Relaxed structures from a DFT study of these cases:
- an O vacancy with added 2 F near the interface of amorphous Al2O3 on amorphous InGaZnO4
- an O vacancy near the interface of amorphous Al2O3 on amorphous InGaZnO4

They can include metastable forms and reference structures, such as a clean host or a free molecule. Learned potentials proposed many of the starting structures, and made any amorphous part.

A periodic cell (Al52F2Ga20In20O157Zn20, charge +1, net moment 1 μB), relaxed in r2SCAN:
271
Lattice="11 0 0 0 11 0 0 0 25.6374" pbc="T T T"
O 7.564 9.478 0.214
O 0.268 9.902 0.209
Ga 8.28 3.731 0.3
In 2.55 3.95 0.493
Zn 6.912 0.246 0.671
Zn 3.526 0.539 0.677
O 5.693 7.177 0.669
Ga 5.672 5.288 1.084
O 8.955 5.31 1.072
In 3.56 7.508 1.08
O 1.373 7.708 1.117
In 9.399 9.084 1.065
O 5.806 3.216 1.161
In 10.932 6.127 1.159
O 3.817 5.386 1.305
O 3.056 2.198 1.633
O 9.062 2.649 1.599
Zn 10.97 2.878 1.622
O 3.331 9.796 1.573
O 0.379 0.952 1.721
Zn 1.452 9.639 1.827
O 0.916 4.46 2.163
O 5.802 0.279 2.332
O 9.64 7.521 2.53
O 8.793 10.581 2.48
Ga 5.785 2.108 2.566
O 6.387 5.541 2.863
Zn 8.436 5.792 2.945
Ga 10.368 0.293 3.1
O 4.291 7.694 3.091
Ga 2.841 2.018 3.435
Zn 8.845 2.865 3.508
O 0.4 9.715 3.49
In 4.264 9.873 3.476
O 1.061 6.708 3.697
O 7.15 2.074 3.813
O 4.593 2.673 3.894
Zn 5 4.683 3.993
Ga 1.339 4.867 3.962
Ga 10.735 7.963 3.967
O 2.888 0.346 4.139
In 7.382 10.91 4.143
O 1.621 3.004 4.342
O 9.345 4.541 4.254
Zn 2.876 7.115 4.29
In 6.027 7.321 4.3
O 10.094 1.458 4.498
O 6.019 9.389 4.455
O 3.211 5.181 4.557
O 7.922 6.892 5.006
Zn 1.59 10.178 5.049
O 2.959 8.834 5.139
Ga 5.741 2.414 5.502
O 6.191 4.224 5.541
O 8.76 10.062 5.511
Zn 0.124 2.94 5.645
O 10.655 8.116 5.766
O 0.856 4.903 5.9
O 6.637 0.901 5.961
In 8.283 4.99 5.971
O 5.057 6.83 6.138
In 2.807 4.047 6.372
In 9.759 0.539 6.526
O 4.169 2.328 6.586
In 8.669 8.228 6.594
Zn 0.309 6.541 6.74
O 0.811 10.742 6.74
In 3.883 8.312 6.946
Zn 2.766 0.933 7.101
O 1.518 2.503 7.143
O 9.742 2.631 7.052
O 4.16 10.424 7.315
Zn 5.657 5.407 7.393
O 9.416 6.308 7.389
O 1.744 7.699 7.634
In 6.398 10.833 7.691
O 7.449 4.447 7.821
O 7.049 8.811 7.808
Ga 0.809 9.308 7.928
O 4.002 4.515 8.02
O 8.464 0.426 8.223
Ga 4.446 2.728 8.536
O 6.102 1.885 8.649
In 8.109 2.579 8.559
In 0.264 3.029 8.746
O 10.135 9.072 8.696
Zn 8.552 5.562 9.034
O 4.212 8.352 9.053
O 3.34 1.207 9.154
Ga 3.899 10.257 9.216
O 5.959 6.124 9.291
O 1.982 9.796 9.347
O 10.96 1.145 9.597
Zn 2.298 7.664 9.604
O 9.507 3.864 9.663
In 6.32 8.164 9.67
O 5.719 10.405 9.825
O 1.654 3.851 10.027
In 9.367 10.986 10.119
Zn 1.653 0.51 10.156
Ga 10.023 7.948 10.209
O 8.361 7.088 10.274
O 4.583 3.428 10.363
Ga 4.749 5.288 10.381
O 0.552 7.002 10.453
Zn 6.152 1.3 10.567
O 8.097 1.617 10.635
O 3.239 6.419 10.763
Ga 2.926 2.964 11.129
O 9.813 9.395 11.418
In 1.324 5.366 11.543
O 2.15 1.425 11.737
In 9.319 3.029 11.7
O 3.354 9.325 11.818
Zn 7.568 6.298 11.996
Ga 4.25 7.519 11.996
O 5.92 8.497 11.97
O 5.448 5.946 12.053
O 5.156 1.178 12.183
Zn 4.996 10.29 12.342
O 2.848 4.218 12.442
O 7.972 4.475 12.363
O 10.836 4.237 12.477
O 10.094 1.256 12.726
Ga 0.924 1.308 13.083
Ga 9.843 8.868 13.215
O 8.317 7.721 13.27
Ga 2.258 9.06 13.318
Zn 4.245 4.964 13.433
O 3.291 7.377 13.542
O 0.546 8.085 13.542
Ga 5.808 1.936 13.678
Ga 6.726 8.467 13.796
O 1.404 10.703 13.843
O 7.654 2.181 13.884
O 5.651 3.747 13.932
Al 7.43 4.012 13.952
O 6.276 10.225 14.047
Al 0.113 4.219 14.25
O 0.867 2.589 14.355
O 1.397 5.436 14.366
F 9.918 5.792 14.406
O 9.518 9.905 14.678
In 9.248 1.016 14.764
F 9.379 3.577 14.875
O 7.396 5.466 15.018
Al 0.706 6.972 14.958
O 3.161 9.342 15.046
O 5.73 7.617 15.195
O 4.114 5.745 15.316
Al 3.733 7.622 15.345
O 5.226 1.411 15.381
Al 1.92 10.481 15.568
Al 6.174 10.937 15.664
O 2.972 3.421 15.814
Al 5.795 5.713 15.843
Al 8.835 6.412 15.808
Al 2.458 5.13 15.892
Al 1.315 2.51 16.105
O 2.099 7.051 16.062
O 10.401 7.344 16.089
O 7.81 0.289 16.243
O 8.158 8.133 16.215
O 2.228 1.014 16.274
O 0.408 4.159 16.292
Al 9.816 9.022 16.29
Al 4.515 2.778 16.367
O 0.503 9.765 16.374
O 10.431 1.787 16.477
O 5.696 4.086 16.72
Al 9.737 3.466 16.806
O 5.574 9.752 16.782
Al 6.524 8.18 16.906
O 8.89 5.11 17.108
O 8.008 2.803 17.269
O 4.095 7.726 17.286
O 6.558 6.354 17.397
Al 7.231 4.368 17.566
O 2.461 5.204 17.728
O 2.773 10.203 17.739
Al 7.869 1.141 17.788
O 4.266 1.966 17.906
Al 4.246 9.359 17.853
Al 1.044 9.623 18.04
Al 2.639 1.073 18.121
O 1.468 2.524 18.065
Al 2.667 6.923 18.061
O 10.063 9.104 18.384
Al 1.099 4.299 18.474
O 10.23 3.455 18.587
O 1.316 7.981 18.56
O 6.451 0.53 18.652
Al 10.852 1.754 18.72
O 6.779 8.509 18.692
O 9.278 0.804 18.798
O 0.824 0.166 18.872
O 0.063 5.714 18.89
Al 7.171 6.778 19.118
Al 10.637 7.419 19.073
Al 9.393 5.009 19.234
O 7.446 4.748 19.305
O 8.922 6.824 19.337
Al 5.099 1.546 19.442
O 4.564 9.377 19.637
Al 9.452 10.264 19.628
O 3.427 6.774 19.761
Al 6.382 9.964 19.788
O 3.324 0.936 19.876
O 1.839 4.205 20.218
O 5.917 6.395 20.333
O 5.949 2.824 20.44
O 0.406 1.869 20.505
O 7.985 10.166 20.53
Al 0.958 0.157 20.732
Al 4.79 7.76 20.671
Al 6.102 4.637 20.76
Al 2.915 5.475 20.813
O 5.547 0.377 20.877
O 0.068 7.472 20.916
O 2.119 9.771 20.854
Al 3.788 10.546 20.922
O 9.693 4.655 20.967
O 10.467 10.221 21.042
Al 1.316 3.009 21.416
O 6.155 8.778 21.449
O 4.284 4.599 21.569
Al 6.535 1.664 21.811
Al 10.962 5.681 21.805
Al 1.712 8.237 21.764
O 1.693 6.332 21.869
O 3.583 8.113 22
Al 7.546 9.598 22.145
O 8.208 2.302 22.227
O 7.124 4.842 22.288
Al 8.756 4.108 22.374
O 0.971 0.395 22.545
O 2.673 2.427 22.461
O 0.514 4.029 22.606
O 3.849 10.905 22.752
Al 4.092 3.403 22.888
Al 10.574 10.196 22.868
O 6.951 0.091 23.019
O 9.03 9.053 22.981
O 5.569 2.436 23.107
O 9.771 5.962 23.083
O 0.739 8.795 23.241
Al 2.445 0.837 23.294
O 4.982 6.367 23.647
Al 4.142 7.854 23.635
Al 6.553 5.737 23.721
Al 9.245 7.453 23.785
Al 5.318 10.796 23.753
Al 8.654 1.672 23.852
O 9.295 3.519 24.134
O 9.957 0.496 24.16
O 7.546 7.15 24.194
O 5.341 9.086 24.245
Al 0.081 3.927 24.294
O 4.011 3.481 24.662
O 2.804 8.015 24.74
O 2.13 0.539 24.958
Al 5.672 2.651 25.004
Al 1.026 8.372 25.006
O 6.684 4.583 25.093
O 5.168 0.808 25.212
O 7.476 1.95 25.167
O 0.969 5.143 25.187
O 10.241 7.661 25.235
Al 6.545 8.211 25.219
O 0.534 2.563 25.311
Al 0.418 0.734 25.487

A periodic cell (Al52F2Ga20In20O157Zn20, charge +1, net moment 1 μB), relaxed in r2SCAN:
271
Lattice="11 0 0 0 11 0 0 0 25.6374" pbc="T T T"
O 7.575 9.488 0.22
O 0.275 9.916 0.228
Ga 8.302 3.755 0.318
In 2.57 3.961 0.507
Zn 6.966 0.262 0.694
Zn 3.557 0.55 0.699
O 5.707 7.192 0.672
Ga 5.693 5.305 1.084
O 8.973 5.331 1.1
In 3.577 7.519 1.089
O 1.387 7.724 1.144
In 9.41 9.09 1.051
O 5.843 3.233 1.178
In 10.949 6.146 1.185
O 3.84 5.392 1.332
O 3.081 2.214 1.649
O 9.092 2.663 1.604
Zn 10.996 2.894 1.642
O 3.343 9.818 1.603
O 0.412 0.968 1.737
Zn 1.464 9.656 1.832
O 0.935 4.474 2.187
O 5.825 0.293 2.357
O 8.782 10.62 2.436
O 9.638 7.554 2.542
Ga 5.796 2.127 2.576
O 6.399 5.559 2.868
Zn 8.451 5.822 2.956
Ga 10.355 0.311 3.072
O 4.301 7.702 3.091
Ga 2.846 2.042 3.443
Zn 8.856 2.895 3.501
O 0.39 9.74 3.485
In 4.275 9.886 3.492
O 1.041 6.723 3.713
O 7.164 2.11 3.817
O 4.596 2.704 3.89
Zn 4.979 4.713 3.966
Ga 1.334 4.881 3.979
Ga 10.731 7.997 3.974
In 7.368 10.929 4.109
O 2.926 0.384 4.173
O 9.371 4.561 4.255
Zn 2.866 7.131 4.26
In 6.044 7.329 4.276
O 1.634 3.018 4.371
O 10.108 1.483 4.467
O 6.025 9.392 4.472
O 3.201 5.204 4.572
O 7.94 6.901 4.99
Zn 1.6 10.214 5.004
O 2.95 8.852 5.104
O 8.773 10.062 5.432
Ga 5.723 2.444 5.489
O 6.171 4.255 5.527
Zn 0.13 2.968 5.655
O 10.664 8.149 5.78
O 6.586 0.908 5.918
O 0.851 4.919 5.909
In 8.29 4.997 5.956
O 5.062 6.832 6.105
In 9.768 0.554 6.436
In 2.799 4.08 6.393
O 4.149 2.365 6.583
In 8.665 8.249 6.568
Zn 0.284 6.544 6.731
O 0.828 10.78 6.696
In 3.889 8.311 6.897
O 9.731 2.64 7.012
Zn 2.746 0.95 7.056
O 1.51 2.549 7.183
Zn 5.657 5.392 7.33
O 4.148 10.415 7.274
O 9.402 6.31 7.386
O 1.76 7.695 7.562
In 6.35 10.825 7.628
O 7.433 4.42 7.779
O 7.039 8.821 7.765
Ga 0.811 9.297 7.822
O 8.434 0.41 8.08
O 4.005 4.532 8.064
In 8.081 2.54 8.477
Ga 4.411 2.713 8.54
O 6.069 1.874 8.623
O 10.117 9.066 8.575
In 0.224 3.049 8.769
Zn 8.52 5.509 9.015
O 4.201 8.337 9.013
O 3.331 1.175 9.098
O 5.962 6.126 9.22
Ga 3.877 10.238 9.177
O 1.953 9.778 9.284
O 10.935 1.132 9.53
Zn 2.286 7.675 9.525
O 9.424 3.791 9.647
In 6.316 8.16 9.618
O 5.697 10.38 9.78
In 9.365 10.894 9.912
Zn 1.639 0.527 10.056
O 1.665 3.842 10.053
Ga 10.001 7.905 10.073
Ga 4.714 5.278 10.248
O 8.335 7.08 10.193
O 0.525 6.958 10.277
O 4.544 3.416 10.375
Zn 6.114 1.238 10.52
O 8.059 1.453 10.511
O 3.226 6.418 10.696
Ga 2.917 2.965 11.202
O 9.798 9.364 11.256
In 1.374 5.446 11.473
O 2.189 1.361 11.668
In 9.13 2.798 11.681
O 3.396 9.346 11.786
O 5.444 5.919 11.95
Zn 7.542 6.3 11.923
Ga 4.262 7.511 11.928
O 5.924 8.482 11.936
O 5.196 1.203 12.189
O 10.932 3.812 12.172
O 8.111 4.539 12.319
Zn 5.025 10.307 12.342
O 2.828 4.213 12.536
O 10.168 1.099 12.678
Ga 0.979 1.159 13.019
Ga 9.814 8.909 13.044
O 8.319 7.747 13.161
Ga 2.325 9.094 13.303
Zn 4.383 4.896 13.369
O 0.679 5.704 13.442
O 0.559 8.294 13.421
O 7.835 2.155 13.46
O 3.307 7.35 13.465
Ga 5.957 2.015 13.612
Ga 6.72 8.429 13.753
O 5.887 3.818 13.939
O 1.545 10.699 13.92
Al 0.365 4.086 14.021
Al 7.719 4.071 14.01
O 6.298 10.193 14.037
O 1.064 2.496 14.211
F 9.641 4.201 14.359
O 9.469 9.906 14.546
Al 0.678 6.965 14.616
In 9.221 1.012 14.662
O 7.485 5.63 14.954
O 3.162 9.238 15.079
O 5.759 7.614 15.208
O 5.35 1.445 15.313
O 4.173 5.69 15.29
Al 3.697 7.517 15.292
F 8.032 3.191 15.592
O 10.214 7.165 15.575
Al 6.182 10.915 15.647
O 2.031 6.793 15.688
Al 1.961 10.401 15.67
O 3.12 3.361 15.824
O 0.849 4.358 15.791
Al 5.868 5.685 15.794
Al 1.388 2.566 16.003
Al 2.545 5.048 16.029
Al 9.845 8.921 15.993
Al 8.648 6.428 16.066
O 7.8 0.361 16.233
O 10.363 2.017 16.207
O 2.126 0.998 16.306
Al 4.625 2.718 16.393
O 8.219 8.208 16.373
O 0.454 9.629 16.372
O 5.718 4.098 16.754
O 5.544 9.733 16.774
Al 9.362 3.284 16.922
Al 6.531 8.202 16.939
O 8.825 5.007 17.187
O 3.99 7.656 17.283
O 6.653 6.366 17.36
O 2.727 10.151 17.648
Al 7.128 4.304 17.761
O 2.524 5.2 17.816
Al 4.204 9.309 17.844
Al 7.834 1.001 17.894
O 4.292 1.88 17.903
O 7.866 2.714 17.855
O 1.462 2.589 18.025
Al 2.601 1.045 18.123
Al 0.975 9.562 18.093
Al 2.758 6.862 18.311
O 10.246 3.431 18.534
O 1.385 7.913 18.532
Al 1.177 4.305 18.632
O 10.224 9.06 18.615
O 6.407 0.395 18.687
O 9.37 0.716 18.735
O 6.741 8.478 18.724
Al 10.897 1.77 18.808
O 0.088 5.693 18.833
O 0.901 0.203 18.856
Al 9.435 5.019 19.237
Al 7.196 6.778 19.188
O 8.95 6.811 19.293
Al 10.714 7.396 19.259
O 7.419 4.82 19.416
Al 5.092 1.485 19.483
O 4.529 9.329 19.642
Al 9.487 10.233 19.7
Al 6.359 9.917 19.843
O 3.316 0.882 19.884
O 3.439 6.727 19.942
O 1.879 4.232 20.337
O 5.918 6.41 20.39
O 0.464 1.898 20.521
O 5.956 2.8 20.453
O 7.987 10.158 20.535
Al 0.996 0.166 20.764
Al 6.118 4.636 20.833
Al 4.809 7.763 20.757
O 5.539 0.352 20.917
O 2.073 9.73 20.858
O 9.769 4.695 20.959
O 0.12 7.434 20.986
Al 3.755 10.476 20.965
Al 2.94 5.475 21.067
O 10.451 10.364 21.118
Al 1.322 3.01 21.511
O 6.181 8.79 21.47
O 4.361 4.574 21.653
Al 6.575 1.664 21.829
Al 0.054 5.769 21.843
Al 1.661 8.149 21.788
O 3.6 8.217 22.03
O 1.825 6.264 22.179
Al 7.58 9.616 22.171
O 8.248 2.34 22.251
O 7.173 4.857 22.325
Al 8.85 4.189 22.404
O 2.701 2.447 22.52
O 1.019 0.435 22.57
O 0.456 3.991 22.654
O 3.862 10.916 22.783
Al 4.139 3.378 22.944
Al 10.605 10.23 22.906
O 6.983 0.107 23.029
O 9.054 9.073 23.011
O 5.607 2.411 23.142
O 9.776 5.937 23.103
Al 2.48 0.849 23.34
O 0.752 8.826 23.281
O 5.015 6.422 23.633
Al 6.576 5.761 23.735
Al 4.143 7.896 23.656
Al 9.275 7.458 23.784
Al 5.346 10.823 23.766
Al 8.692 1.717 23.874
O 9.992 0.533 24.192
O 9.309 3.54 24.201
O 7.574 7.169 24.206
Al 0.093 3.946 24.346
O 5.361 9.115 24.257
O 4.057 3.484 24.705
O 2.826 8.05 24.781
O 2.153 0.543 24.997
Al 5.712 2.646 25.036
Al 1.042 8.385 25.024
O 6.702 4.611 25.114
O 5.197 0.814 25.244
O 7.502 1.957 25.191
O 0.99 5.161 25.226
O 10.263 7.66 25.245
Al 6.559 8.226 25.218
O 0.581 2.583 25.345
Al 0.441 0.752 25.508

A periodic cell (Al52F2Ga20In20O157Zn20, charge +1, net moment 1 μB), relaxed in r2SCAN:
271
Lattice="11 0 0 0 11 0 0 0 25.6374" pbc="T T T"
O 7.575 9.487 0.22
O 0.275 9.916 0.228
Ga 8.302 3.755 0.317
In 2.57 3.961 0.506
Zn 6.965 0.262 0.693
Zn 3.557 0.55 0.699
O 5.707 7.192 0.671
Ga 5.693 5.304 1.084
O 8.973 5.33 1.1
In 3.577 7.519 1.088
O 1.387 7.724 1.143
In 9.41 9.089 1.051
O 5.843 3.232 1.178
In 10.949 6.146 1.184
O 3.839 5.392 1.331
O 3.08 2.214 1.648
O 9.092 2.662 1.604
Zn 10.996 2.893 1.642
O 3.343 9.818 1.602
O 0.412 0.968 1.737
Zn 1.464 9.656 1.831
O 0.935 4.473 2.187
O 5.825 0.292 2.356
O 8.782 10.62 2.435
O 9.638 7.553 2.541
Ga 5.796 2.126 2.575
O 6.399 5.558 2.867
Zn 8.45 5.822 2.956
Ga 10.355 0.311 3.072
O 4.301 7.702 3.09
Ga 2.845 2.041 3.443
Zn 8.856 2.894 3.5
O 0.391 9.739 3.484
In 4.275 9.885 3.491
O 1.04 6.722 3.712
O 7.164 2.109 3.816
O 4.596 2.703 3.889
Zn 4.979 4.712 3.966
Ga 1.334 4.881 3.978
Ga 10.731 7.997 3.974
In 7.369 10.928 4.109
O 2.925 0.383 4.171
O 9.371 4.561 4.255
Zn 2.865 7.131 4.26
In 6.043 7.328 4.275
O 1.634 3.017 4.37
O 10.108 1.483 4.467
O 6.025 9.392 4.472
O 3.201 5.203 4.571
O 7.939 6.9 4.989
Zn 1.601 10.214 5.004
O 2.95 8.852 5.104
O 8.774 10.062 5.431
Ga 5.722 2.443 5.489
O 6.171 4.254 5.526
Zn 0.13 2.968 5.655
O 10.664 8.149 5.78
O 6.586 0.907 5.917
O 0.851 4.918 5.908
In 8.289 4.996 5.955
O 5.062 6.832 6.105
In 9.769 0.554 6.436
In 2.798 4.079 6.392
O 4.148 2.364 6.582
In 8.665 8.248 6.566
Zn 0.284 6.544 6.731
O 0.829 10.78 6.696
In 3.888 8.31 6.896
O 9.731 2.64 7.012
Zn 2.745 0.95 7.056
O 1.509 2.549 7.182
Zn 5.657 5.392 7.33
O 4.147 10.415 7.274
O 9.402 6.31 7.385
O 1.759 7.695 7.562
In 6.35 10.824 7.628
O 7.433 4.42 7.778
O 7.039 8.82 7.766
Ga 0.811 9.297 7.821
O 8.434 0.41 8.08
O 4.004 4.531 8.063
In 8.08 2.54 8.476
Ga 4.411 2.713 8.539
O 6.069 1.874 8.623
O 10.117 9.066 8.575
In 0.224 3.05 8.769
Zn 8.52 5.508 9.014
O 4.201 8.337 9.012
O 3.331 1.175 9.097
O 5.962 6.125 9.22
Ga 3.876 10.237 9.177
O 1.953 9.777 9.284
O 10.935 1.132 9.529
Zn 2.286 7.674 9.525
O 9.423 3.791 9.646
In 6.315 8.159 9.618
O 5.697 10.379 9.779
In 9.365 10.894 9.912
Zn 1.638 0.527 10.056
O 1.667 3.841 10.052
Ga 10.001 7.904 10.073
Ga 4.715 5.278 10.249
O 8.335 7.079 10.192
O 0.525 6.958 10.275
O 4.545 3.416 10.374
Zn 6.113 1.238 10.519
O 8.059 1.453 10.51
O 3.226 6.418 10.696
Ga 2.918 2.965 11.201
O 9.797 9.364 11.255
In 1.373 5.445 11.472
O 2.189 1.36 11.667
In 9.131 2.798 11.681
O 3.396 9.346 11.785
Zn 7.542 6.3 11.923
Ga 4.262 7.511 11.928
O 5.924 8.482 11.935
O 5.444 5.919 11.95
O 5.196 1.203 12.189
O 10.931 3.812 12.171
O 8.109 4.538 12.318
Zn 5.025 10.307 12.342
O 2.828 4.212 12.535
O 10.167 1.098 12.677
Ga 0.979 1.158 13.019
Ga 9.814 8.909 13.044
O 8.318 7.746 13.161
Ga 2.325 9.094 13.302
Zn 4.383 4.895 13.369
O 0.68 5.704 13.441
O 0.559 8.294 13.42
O 7.835 2.154 13.459
O 3.307 7.35 13.464
Ga 5.957 2.015 13.612
Ga 6.72 8.429 13.753
O 5.886 3.817 13.939
O 1.544 10.699 13.919
Al 0.364 4.086 14.021
Al 7.718 4.071 14.009
O 6.298 10.193 14.037
O 1.064 2.496 14.21
F 9.64 4.202 14.358
O 9.468 9.906 14.545
Al 0.678 6.965 14.616
In 9.221 1.012 14.662
O 7.484 5.63 14.953
O 3.162 9.239 15.079
O 5.759 7.614 15.207
O 5.349 1.445 15.313
O 4.173 5.69 15.289
Al 3.696 7.517 15.292
F 8.032 3.19 15.592
O 10.214 7.165 15.574
Al 6.182 10.915 15.646
O 2.031 6.793 15.687
Al 1.96 10.401 15.67
O 3.119 3.361 15.823
O 0.848 4.358 15.79
Al 5.868 5.685 15.794
Al 1.388 2.566 16.002
Al 2.544 5.048 16.029
Al 9.844 8.921 15.993
Al 8.648 6.427 16.065
O 7.8 0.361 16.233
O 10.363 2.017 16.206
O 2.125 0.998 16.305
Al 4.624 2.718 16.392
O 8.219 8.208 16.372
O 0.453 9.629 16.371
O 5.718 4.097 16.754
O 5.544 9.732 16.774
Al 9.362 3.284 16.922
Al 6.531 8.202 16.938
O 8.825 5.007 17.186
O 3.99 7.656 17.283
O 6.652 6.366 17.36
O 2.727 10.151 17.647
Al 7.128 4.304 17.761
O 2.523 5.199 17.816
Al 4.204 9.309 17.844
Al 7.834 1.001 17.894
O 4.292 1.88 17.902
O 7.866 2.714 17.855
O 1.462 2.589 18.025
Al 2.601 1.045 18.122
Al 0.974 9.562 18.093
Al 2.758 6.862 18.311
O 10.246 3.431 18.533
O 1.385 7.913 18.532
Al 1.176 4.305 18.631
O 10.223 9.06 18.615
O 6.407 0.395 18.687
O 9.369 0.716 18.735
O 6.741 8.478 18.724
Al 10.897 1.77 18.808
O 0.087 5.692 18.833
O 0.901 0.203 18.856
Al 9.435 5.019 19.237
Al 7.195 6.778 19.187
O 8.949 6.811 19.293
Al 10.713 7.396 19.258
O 7.419 4.82 19.415
Al 5.092 1.484 19.483
O 4.529 9.329 19.642
Al 9.487 10.233 19.7
Al 6.358 9.917 19.843
O 3.315 0.882 19.883
O 3.439 6.727 19.942
O 1.878 4.232 20.337
O 5.918 6.41 20.389
O 0.464 1.897 20.52
O 5.956 2.8 20.453
O 7.987 10.158 20.535
Al 0.996 0.166 20.763
Al 6.118 4.636 20.833
Al 4.809 7.763 20.756
O 5.539 0.352 20.916
O 2.073 9.73 20.858
O 9.769 4.694 20.959
O 0.12 7.433 20.986
Al 3.755 10.476 20.965
Al 2.94 5.474 21.067
O 10.451 10.364 21.118
Al 1.322 3.01 21.511
O 6.181 8.79 21.47
O 4.361 4.574 21.653
Al 6.574 1.663 21.829
Al 0.054 5.769 21.843
Al 1.66 8.149 21.788
O 3.6 8.216 22.029
O 1.825 6.263 22.178
Al 7.579 9.615 22.17
O 8.248 2.34 22.251
O 7.173 4.857 22.324
Al 8.85 4.189 22.403
O 2.701 2.447 22.519
O 1.018 0.435 22.57
O 0.455 3.991 22.654
O 3.861 10.916 22.782
Al 4.139 3.378 22.944
Al 10.605 10.23 22.906
O 6.982 0.106 23.029
O 9.053 9.072 23.01
O 5.606 2.411 23.142
O 9.776 5.937 23.102
Al 2.479 0.849 23.34
O 0.752 8.825 23.28
O 5.015 6.422 23.633
Al 6.575 5.761 23.735
Al 4.143 7.896 23.655
Al 9.275 7.458 23.783
Al 5.345 10.823 23.765
Al 8.692 1.717 23.873
O 9.992 0.533 24.191
O 9.309 3.54 24.2
O 7.574 7.168 24.205
Al 0.092 3.945 24.345
O 5.361 9.114 24.257
O 4.057 3.483 24.705
O 2.826 8.049 24.78
O 2.152 0.543 24.997
Al 5.711 2.646 25.036
Al 1.042 8.385 25.023
O 6.702 4.611 25.113
O 5.197 0.813 25.243
O 7.501 1.956 25.19
O 0.989 5.161 25.226
O 10.263 7.659 25.245
Al 6.559 8.225 25.218
O 0.581 2.583 25.345
Al 0.441 0.752 25.508
